Relaxed crystal structures

CeMgSbN (P4/nmm), relaxed in r2SCAN:
{"group": "P4/nmm", "origin": 2, "cell": {"a": 4.228, "c": 9.62}, "sites": [["Ce", "2c", 0.25, 0.25, 0.3962], ["Mg", "2a", 0.75, 0.25, 0], ["Sb", "2c", 0.25, 0.25, 0.805], ["N", "2b", 0.75, 0.25, 0.5]]}

MgSnSbAs (I212121), relaxed in r2SCAN:
{"group": "I2_12_12_1", "cell": {"a": 6.372, "b": 6.262, "c": 12.431}, "sites": [["Mg", "4c", 0, 0.25, 0.1411], ["Sn", "4c", 0, 0.25, 0.6298], ["As", "4a", 0.7403, 0, 0.25], ["Sb", "4b", 0.25, 0.0129, 0]]}

MgGa2GeSb4 (I-4), relaxed in r2SCAN:
{"group": "I-4", "cell": {"a": 6.231, "c": 12.43}, "sites": [["Ga", "2a", 0, 0, 0], ["Ga", "2c", 0, 0.5, 0.25], ["Mg", "2d", 0, 0.5, 0.75], ["Ge", "2b", 0, 0, 0.5], ["Sb", "8g", 0.2431, 0.2587, 0.1237]]}

MgInAlSnSb4 (I-4), relaxed in r2SCAN:
{"group": "I-4", "cell": {"a": 6.452, "c": 12.84}, "sites": [["Mg", "2a", 0, 0, 0], ["Sn", "2b", 0, 0, 0.5], ["Al", "2c", 0, 0.5, 0.25], ["In", "2d", 0, 0.5, 0.75], ["Sb", "8g", 0.2376, 0.2592, 0.1284]]}

Mg2SnGeSb4 (I-4), relaxed in r2SCAN:
{"group": "I-4", "cell": {"a": 6.494, "c": 12.552}, "sites": [["Mg", "2a", 0, 0, 0], ["Sn", "2b", 0, 0, 0.5], ["Ge", "2c", 0, 0.5, 0.25], ["Mg", "2d", 0, 0.5, 0.75], ["Sb", "8g", 0.237, 0.2606, 0.1299]]}

Mg3InGaSn3Sb8 (P-4), relaxed in r2SCAN:
{"group": "P-4", "cell": {"a": 6.493, "c": 12.91}, "sites": [["Ga", "1a", 0, 0, 0], ["In", "1c", 0.5, 0.5, 0], ["Sn", "1b", 0, 0, 0.5], ["Mg", "1d", 0.5, 0.5, 0.5], ["Mg", "2g", 0, 0.5, 0.2482], ["Sn", "2g", 0, 0.5, 0.7543], ["Sb", "4h", 0.2384, 0.2435, 0.1197], ["Sb", "4h", 0.2535, 0.2538, 0.6262]]}

Mg5ZnSn6Sb12 (I-4), relaxed in r2SCAN:
{"group": "I-4", "cell": {"a": 6.515, "c": 38.694}, "sites": [["Zn", "2a", 0, 0, 0], ["Sn", "2b", 0, 0, 0.5], ["Mg", "4f", 0, 0.5, 0.082], ["Sn", "4f", 0, 0.5, 0.9183], ["Sn", "4e", 0, 0, 0.1654], ["Mg", "4e", 0, 0, 0.3333], ["Sn", "2c", 0, 0.5, 0.25], ["Mg", "2d", 0, 0.5, 0.75], ["Sb", "8g", 0.2381, 0.2412, 0.0396], ["Sb", "8g", 0.253, 0.7464, 0.1239], ["Sb", "8g", 0.2501, 0.2484, 0.208]]}

Mg5ZnSn6Sb12 (P1), relaxed in r2SCAN:
{"group": "P1", "cell": {"a": 19.553, "b": 6.515, "c": 7.923, "alpha": 114.28, "beta": 114.28, "gamma": 89.99}, "sites": [["Zn", "1a", 0, 0.0009, -0.002], ["Mg", "1a", 0.332, 0.0002, 0.0032], ["Mg", "1a", 0.6693, 0, -0.0009], ["Mg", "1a", 0.0824, 0.7512, 0.4991], ["Mg", "1a", 0.4165, 0.7491, 0.5003], ["Mg", "1a", 0.7522, 0.7499, 0.5005], ["Sn", "1a", 0.1623, 0.5011, 0.0009], ["Sn", "1a", 0.4999, 0.4989, -0.0013], ["Sn", "1a", 0.8389, 0.5011, 0.0007], ["Sn", "1a", 0.2473, 0.2496, 0.4986], ["Sn", "1a", 0.5845, 0.249, 0.4999], ["Sn", "1a", 0.9195, 0.2522, 0.5021], ["Sb", "1a", 0.1174, 0.3603, 0.2419], ["Sb", "1a", 0.4583, 0.3736, 0.2503], ["Sb", "1a", 0.7942, 0.3772, 0.2493], ["Sb", "1a", 0.9633, 0.8858, 0.2411], ["Sb", "1a", 0.2899, 0.8715, 0.2521], ["Sb", "1a", 0.6266, 0.8738, 0.2485], ["Sb", "1a", 0.0394, 0.6464, 0.7591], ["Sb", "1a", 0.3735, 0.6265, 0.7494], ["Sb", "1a", 0.7112, 0.6222, 0.75], ["Sb", "1a", 0.8816, 0.1158, 0.7562], ["Sb", "1a", 0.2068, 0.1273, 0.7531], ["Sb", "1a", 0.5424, 0.1216, 0.7496]]}
